Relaxed structures: P-3m1 Ta2C(0001) on Cmcm ScGe(111)

7 cells of Ta2C(0001) on 2 of ScGe(111), with [1-100] along [1-10]; the film is strained by +1.2% and −2.9% in the plane and +0.8% along its normal. The learned potential PET-MAD placed the film on the substrate, for up to three pairs of terminations. DFT then relaxed up to 6 Å on each side of the interface, with the rest of the substrate held and the rest of the film rigid, and the same atoms of each slab alone.

The interface (21 C, 20 Ge, 20 Sc and 42 Ta atoms), relaxed in r2SCAN+rVV10:
103
Lattice="5.4167 0 0 -2.45 10.5818 0 0 0 40.32" pbc="T T F"
Ge 4.45 1.566 7.124
Ge 0.517 6.857 7.124
Sc 0.275 4.139 7.436
Sc 1.759 9.43 7.436
Sc 1.667 1.007 7.942
Ge 2.964 3.479 7.888
Sc 3.15 6.298 7.942
Ge -0.969 8.77 7.888
Ge -0.889 4.324 9.881
Ge 0.595 9.616 9.881
Sc 4.251 1.563 9.964
Sc 0.318 6.854 9.964
Sc 1.696 3.616 10.55
Sc 3.179 8.907 10.55
Ge 1.385 0.856 10.682
Ge 2.869 6.147 10.682
Ge 3.063 1.695 12.48
Ge -0.87 6.986 12.48
Sc 4.244 4.217 12.604
Sc 0.31 9.508 12.604
Sc 0.207 0.977 13.205
Sc 1.69 6.268 13.205
Ge 1.387 3.5 13.329
Ge 2.87 8.791 13.329
Ge 3.047 4.339 15.159
Ge -0.816 9.654 15.16
Sc 2.76 1.589 15.306
Sc -1.169 6.899 15.254
Ge 0.002 0.903 15.897
Sc 0.175 3.668 15.858
Ge 1.414 6.22 15.914
Sc 1.746 9.001 15.887
Ge 3.09 7.142 17.777
Sc 2.583 4.486 17.944
Sc -0.963 9.677 18.026
Sc 4.413 1.18 18.294
Sc 0.247 6.554 18.299
Ge 1.884 1.881 18.641
Ge -0.283 3.779 18.706
Ge 1.643 9.076 18.711
Ta 3.09 6.585 20.642
Ta 3.109 3.472 20.747
Ta 2.937 0.506 20.814
Ta 0.319 2.041 20.833
Ta 0.419 5.072 20.842
Ta 0.399 8.104 20.844
Ta 3.147 9.623 20.855
C 3.992 5.068 21.986
C 1.345 6.585 22.049
C -1.393 8.07 22.044
C 1.17 0.518 22.096
C 3.923 2.022 22.082
C 1.278 3.538 22.053
C 1.377 9.588 22.103
Ta 4.786 0.52 23.328
Ta 2.123 2.029 23.324
Ta -0.546 3.556 23.314
Ta 2.223 5.052 23.274
Ta -0.482 6.561 23.288
Ta 2.272 8.056 23.313
Ta -0.413 9.577 23.33
Ta 3.031 0.481 25.755
Ta 0.359 1.992 25.755
Ta 3.105 3.504 25.755
Ta 0.433 5.016 25.755
Ta 3.178 6.527 25.755
Ta 0.507 8.039 25.755
Ta -2.164 9.551 25.755
C 1.227 0.48 27.02
C 3.972 1.992 27.02
C 1.301 3.503 27.02
C 4.046 5.015 27.02
C 1.375 6.527 27.02
C -1.296 8.039 27.02
C 1.449 9.55 27.02
Ta 4.841 0.479 28.286
Ta 2.17 1.99 28.286
Ta -0.502 3.502 28.286
Ta 2.243 5.014 28.286
Ta -0.428 6.525 28.286
Ta 2.317 8.037 28.286
Ta -0.354 9.549 28.286
Ta 3.059 0.46 30.706
Ta 0.388 1.972 30.706
Ta 3.133 3.483 30.706
Ta 0.462 4.995 30.706
Ta 3.207 6.507 30.706
Ta 0.536 8.018 30.706
Ta -2.136 9.53 30.706
C 1.26 0.457 31.971
C 4.005 1.969 31.971
C 1.334 3.481 31.971
C 4.079 4.992 31.971
C 1.407 6.504 31.971
C -1.264 8.016 31.971
C 1.481 9.527 31.971
Ta 4.869 0.458 33.251
Ta 2.198 1.969 33.251
Ta -0.474 3.481 33.251
Ta 2.272 4.993 33.251
Ta -0.4 6.505 33.251
Ta 2.345 8.016 33.251
Ta -0.326 9.528 33.251

The strained slab of P-3m1 Ta2C(0001) alone (21 C and 42 Ta atoms), relaxed in r2SCAN+rVV10:
63
Lattice="5.4167 0 0 -2.45 10.5818 0 0 0 25.6" pbc="T T F"
Ta 2.973 0.535 6.593
Ta 0.301 2.047 6.593
Ta 3.046 3.559 6.593
Ta 0.375 5.071 6.593
Ta 3.12 6.582 6.593
Ta 0.449 8.094 6.593
Ta -2.223 9.606 6.593
C 1.172 0.53 7.828
C 3.917 2.042 7.828
C 1.246 3.554 7.828
C 3.991 5.065 7.828
C 1.32 6.577 7.828
C -1.352 8.089 7.828
C 1.393 9.601 7.828
Ta 4.792 0.524 9.079
Ta 2.12 2.036 9.079
Ta -0.551 3.547 9.079
Ta 2.194 5.059 9.079
Ta -0.477 6.571 9.079
Ta 2.268 8.082 9.079
Ta -0.403 9.594 9.079
Ta 3.026 0.492 11.535
Ta 0.354 2.003 11.535
Ta 3.1 3.515 11.535
Ta 0.428 5.027 11.535
Ta 3.173 6.538 11.535
Ta 0.502 8.05 11.535
Ta -2.169 9.562 11.535
C 1.222 0.491 12.8
C 3.968 2.003 12.8
C 1.296 3.514 12.8
C 4.041 5.026 12.8
C 1.37 6.538 12.8
C -1.301 8.05 12.8
C 1.444 9.561 12.8
Ta 4.836 0.49 14.066
Ta 2.165 2.001 14.066
Ta -0.507 3.513 14.066
Ta 2.238 5.025 14.066
Ta -0.433 6.536 14.066
Ta 2.312 8.048 14.066
Ta -0.359 9.56 14.066
Ta 3.055 0.471 16.486
Ta 0.383 1.982 16.486
Ta 3.128 3.494 16.486
Ta 0.457 5.006 16.486
Ta 3.202 6.518 16.486
Ta 0.531 8.029 16.486
Ta -2.141 9.541 16.486
C 1.255 0.468 17.751
C 4 1.98 17.751
C 1.329 3.491 17.751
C 4.074 5.003 17.751
C 1.403 6.515 17.751
C -1.269 8.027 17.751
C 1.476 9.538 17.751
Ta 4.864 0.469 19.031
Ta 2.193 1.98 19.031
Ta -0.479 3.492 19.031
Ta 2.267 5.004 19.031
Ta -0.405 6.516 19.031
Ta 2.34 8.027 19.031
Ta -0.331 9.539 19.031
